Relaxed structures from a DFT study of Fe on Al's site in CuAl2 (I4/mcm)

They can include metastable forms and reference structures, such as a clean host or a free molecule. Learned potentials proposed many of the starting structures, and made any amorphous part.

A periodic cell (Al63Cu32Fe, net moment 2.5 μB), relaxed in PBEsol:
96
Lattice="11.999 0 0 0 11.999 0 0 0 9.6361" pbc="T T T"
Al 2.026 0.98 0
Al 8.047 0.953 0
Al 5.067 2.033 0
Al 11.09 2.091 0
Fe 0.861 3.861 0
Al 6.962 3.949 0
Al 3.923 5.015 0
Al 9.979 5.026 0
Al 2.015 6.923 0
Al 8.044 6.945 0
Al 5.037 8.036 0
Al 11.032 8.067 0
Al 6.946 9.945 0
Al 0.95 9.962 0
Al 3.945 11.044 0
Al 9.953 11.047 0
Cu 11.994 0.003 1.207
Cu 3.027 2.97 1.197
Cu 9.002 2.994 1.207
Cu 5.99 5.99 1.203
Cu 11.969 6.026 1.197
Cu 2.99 8.989 1.203
Cu 8.988 9 1.205
Cu 6 11.988 1.205
Al 1.973 4.972 2.277
Al 3.962 0.951 2.412
Al 9.953 0.953 2.397
Al 6.964 2.045 2.414
Al 0.974 2.084 2.361
Al 5.046 3.947 2.411
Al 11.083 3.974 2.361
Al 8.042 5.043 2.408
Al 3.908 6.908 2.407
Al 9.95 6.962 2.412
Al 0.947 8.046 2.411
Al 6.946 8.041 2.411
Al 5.041 9.945 2.411
Al 11.044 9.964 2.414
Al 2.043 11.042 2.408
Al 8.045 11.045 2.408
Cu 0.012 0.034 3.61
Cu 6.003 0.001 3.614
Cu 3.01 3.005 3.612
Cu 9.033 3.012 3.61
Cu 0.005 6.01 3.612
Cu 5.99 5.997 3.613
Cu 2.997 8.989 3.613
Cu 9 9.002 3.614
Al 2.06 0.969 4.818
Al 8.055 0.964 4.818
Al 5.057 2.05 4.818
Al 11.078 2.078 4.818
Al 1.008 4.008 4.818
Al 6.971 3.957 4.818
Al 3.945 5.047 4.818
Al 9.968 5.059 4.818
Al 2.047 6.944 4.818
Al 8.038 6.955 4.818
Al 5.042 8.042 4.818
Al 11.049 8.056 4.818
Al 0.957 9.971 4.818
Al 6.955 9.954 4.818
Al 3.956 11.038 4.818
Al 9.963 11.055 4.818
Cu 0.012 0.034 6.026
Cu 6.003 0.001 6.022
Cu 3.01 3.005 6.024
Cu 9.033 3.012 6.026
Cu 0.005 6.01 6.024
Cu 5.99 5.997 6.023
Cu 2.997 8.989 6.023
Cu 9 9.002 6.022
Al 3.962 0.951 7.224
Al 9.953 0.953 7.239
Al 6.964 2.045 7.223
Al 5.046 3.947 7.225
Al 8.042 5.043 7.228
Al 3.908 6.908 7.229
Al 9.95 6.962 7.224
Al 0.947 8.046 7.225
Al 6.946 8.041 7.225
Al 5.041 9.945 7.225
Al 11.044 9.964 7.223
Al 2.043 11.042 7.228
Al 8.045 11.045 7.228
Al 0.974 2.084 7.275
Al 11.083 3.974 7.275
Al 1.973 4.972 7.359
Cu 11.994 0.003 8.429
Cu 3.027 2.97 8.44
Cu 9.002 2.994 8.429
Cu 5.99 5.99 8.433
Cu 11.969 6.026 8.44
Cu 2.99 8.989 8.433
Cu 8.988 9 8.431
Cu 6 11.988 8.431

A periodic cell (Al63Cu32Fe, net moment 3 μB), relaxed in r2SCAN:
96
Lattice="12.0007 0 0 0 12.0007 0 0 0 9.6017" pbc="T T T"
Al 2.043 0.962 0
Al 8.046 0.956 0
Al 5.064 2.033 0
Al 11.075 2.074 0
Fe 0.883 3.883 0
Al 6.964 3.952 0
Al 3.924 5.015 0
Al 9.963 5.043 0
Al 2.015 6.925 0
Al 8.035 6.956 0
Al 5.035 8.035 0
Al 11.033 8.065 0
Al 6.948 9.948 0
Al 0.952 9.964 0
Al 3.956 11.035 0
Al 9.956 11.046 0
Cu 11.998 0.006 1.201
Cu 3.025 2.973 1.197
Cu 9.007 2.997 1.201
Cu 5.989 5.99 1.199
Cu 11.974 6.025 1.197
Cu 2.99 8.989 1.199
Cu 8.991 9.003 1.201
Cu 6.003 11.991 1.201
Al 1.996 4.996 2.317
Al 3.965 0.952 2.402
Al 9.954 0.954 2.394
Al 6.968 2.043 2.404
Al 0.974 2.078 2.373
Al 5.05 3.947 2.403
Al 11.079 3.974 2.373
Al 8.042 5.042 2.398
Al 3.923 6.924 2.4
Al 9.952 6.966 2.402
Al 6.948 8.041 2.402
Al 0.947 8.05 2.403
Al 5.041 9.949 2.402
Al 11.043 9.969 2.404
Al 2.042 11.042 2.398
Al 8.045 11.045 2.401
Cu 0.01 0.029 3.598
Cu 6.003 0 3.602
Cu 3.014 3.002 3.601
Cu 9.03 3.011 3.598
Cu 0.002 6.015 3.601
Cu 5.995 5.997 3.6
Cu 2.997 8.995 3.6
Cu 9 9.003 3.602
Al 2.057 0.968 4.801
Al 8.053 0.964 4.801
Al 5.059 2.048 4.801
Al 11.074 2.074 4.801
Al 1.002 4.002 4.801
Al 6.974 3.958 4.801
Al 3.95 5.045 4.801
Al 9.969 5.057 4.801
Al 2.045 6.95 4.801
Al 8.041 6.956 4.801
Al 5.039 8.039 4.801
Al 11.048 8.059 4.801
Al 0.957 9.974 4.801
Al 6.953 9.954 4.801
Al 3.956 11.041 4.801
Al 9.964 11.054 4.801
Cu 0.01 0.029 6.004
Cu 6.003 0 6
Cu 3.014 3.002 6.001
Cu 9.03 3.011 6.004
Cu 0.002 6.015 6.001
Cu 5.995 5.997 6.001
Cu 2.997 8.995 6.001
Cu 9 9.003 6
Al 3.965 0.952 7.2
Al 9.954 0.954 7.208
Al 6.968 2.043 7.197
Al 0.974 2.078 7.229
Al 5.05 3.947 7.198
Al 11.079 3.974 7.229
Al 8.042 5.042 7.204
Al 3.923 6.924 7.202
Al 9.952 6.966 7.2
Al 6.948 8.041 7.2
Al 0.947 8.05 7.198
Al 5.041 9.949 7.2
Al 11.043 9.969 7.197
Al 2.042 11.042 7.204
Al 8.045 11.045 7.201
Al 1.996 4.996 7.285
Cu 11.998 0.006 8.4
Cu 3.025 2.973 8.405
Cu 9.007 2.997 8.4
Cu 5.989 5.99 8.403
Cu 11.974 6.025 8.405
Cu 2.99 8.989 8.403
Cu 8.991 9.003 8.401
Cu 6.003 11.991 8.401

A periodic cell (Al63Cu32Fe, net moment 2.8 μB), relaxed in RPBE:
96
Lattice="12.2137 0 0 0 12.2137 0 0 0 9.8259" pbc="T T T"
Al 2.074 0.986 0
Al 8.196 0.965 0
Al 5.164 2.076 0
Al 11.27 2.11 0
Fe 0.869 3.922 0
Al 7.081 4.016 0
Al 3.99 5.112 0
Al 10.146 5.127 0
Al 2.059 7.044 0
Al 8.194 7.064 0
Al 5.134 8.187 0
Al 11.236 8.217 0
Al 0.963 10.135 0
Al 7.066 10.12 0
Al 4.011 11.248 0
Al 10.126 11.249 0
Cu 12.209 0.002 1.231
Cu 3.083 3.025 1.223
Cu 9.162 3.049 1.231
Cu 6.097 6.098 1.227
Cu 12.186 6.137 1.223
Cu 3.045 9.151 1.227
Cu 9.15 9.161 1.229
Cu 6.108 12.203 1.229
Al 2.025 5.079 2.344
Al 10.124 0.963 2.449
Al 0.987 2.123 2.414
Al 11.284 4.04 2.414
Al 4.028 0.962 2.459
Al 7.084 2.087 2.462
Al 5.146 4.012 2.46
Al 8.192 5.139 2.455
Al 3.977 7.03 2.455
Al 10.123 7.082 2.459
Al 0.958 8.199 2.46
Al 7.066 8.19 2.458
Al 5.137 10.119 2.458
Al 11.247 10.138 2.462
Al 2.086 11.246 2.455
Al 8.195 11.248 2.456
Cu 0.013 0.035 3.682
Cu 6.111 0.001 3.685
Cu 3.066 3.058 3.684
Cu 9.195 3.066 3.682
Cu 0.004 6.119 3.684
Cu 6.098 6.105 3.684
Cu 3.052 9.152 3.684
Cu 9.162 9.164 3.685
Al 2.103 0.98 4.913
Al 8.205 0.976 4.913
Al 5.155 2.093 4.913
Al 11.284 2.124 4.913
Al 7.092 4.024 4.913
Al 1.018 4.072 4.913
Al 4.011 5.143 4.913
Al 10.141 5.156 4.913
Al 2.09 7.064 4.913
Al 8.188 7.075 4.913
Al 5.139 8.192 4.913
Al 11.253 8.209 4.913
Al 0.97 10.146 4.913
Al 7.075 10.128 4.913
Al 4.022 11.242 4.913
Al 10.136 11.258 4.913
Cu 0.013 0.035 6.144
Cu 6.111 0.001 6.141
Cu 3.066 3.058 6.142
Cu 9.195 3.066 6.144
Cu 0.004 6.119 6.142
Cu 6.098 6.105 6.142
Cu 3.052 9.152 6.142
Cu 9.162 9.164 6.141
Al 4.028 0.962 7.366
Al 10.124 0.963 7.377
Al 0.987 2.123 7.412
Al 7.084 2.087 7.363
Al 5.146 4.012 7.366
Al 11.284 4.04 7.412
Al 8.192 5.139 7.371
Al 3.977 7.03 7.371
Al 10.123 7.082 7.366
Al 0.958 8.199 7.366
Al 7.066 8.19 7.368
Al 5.137 10.119 7.368
Al 11.247 10.138 7.363
Al 2.086 11.246 7.371
Al 8.195 11.248 7.37
Al 2.025 5.079 7.482
Cu 12.209 0.002 8.595
Cu 3.083 3.025 8.603
Cu 9.162 3.049 8.595
Cu 6.097 6.098 8.599
Cu 12.186 6.137 8.603
Cu 3.045 9.151 8.599
Cu 9.15 9.161 8.597
Cu 6.108 12.203 8.597
